Relaxed crystal structures

EuBi2O4I (P4/mmm), relaxed in PBE:
{"group": "P4/mmm", "cell": {"a": 3.979, "c": 9.797}, "sites": [["Eu", "1a", 0, 0, 0], ["Bi", "2h", 0.5, 0.5, 0.2571], ["O", "4i", 0, 0.5, 0.1462], ["I", "1b", 0, 0, 0.5]]}

EuI2 (P21/c), relaxed in PBE:
{"group": "P2_1/c", "cell": {"a": 7.871, "b": 8.223, "c": 8.065, "beta": 99.83}, "sites": [["Eu", "4e", 0.2858, 0.0526, 0.1925], ["I", "4e", 0.0852, 0.374, 0.3031], ["I", "4e", 0.4314, 0.766, 0.4914]]}

Cs3EuI5 (I4/mcm), relaxed in PBE:
{"group": "I4/mcm", "cell": {"a": 10.347, "c": 18.732}, "sites": [["Cs", "4a", 0, 0, 0.25], ["Cs", "8h", 0.656, 0.156, 0], ["Eu", "4b", 0, 0.5, 0.25], ["I", "4c", 0, 0, 0], ["I", "16l", 0.163, 0.663, 0.1461]]}

TlEuI3 (Cmcm), relaxed in PBE:
{"group": "Cmcm", "cell": {"a": 4.716, "b": 15.574, "c": 11.998}, "sites": [["Eu", "4a", 0, 0, 0], ["Tl", "4c", 0, 0.254, 0.25], ["I", "4c", 0, 0.9186, 0.25], ["I", "8f", 0, 0.6377, 0.059]]}

Ba2EuI6 (R-3), relaxed in PBE:
{"group": "R-3", "cell": {"a": 8.712, "c": 23.085}, "sites": [["Eu", "3a", 0, 0, 0], ["Ba", "6c", 0, 0, 0.3308], ["I", "18f", 0.3141, -0.005, 0.0774]]}
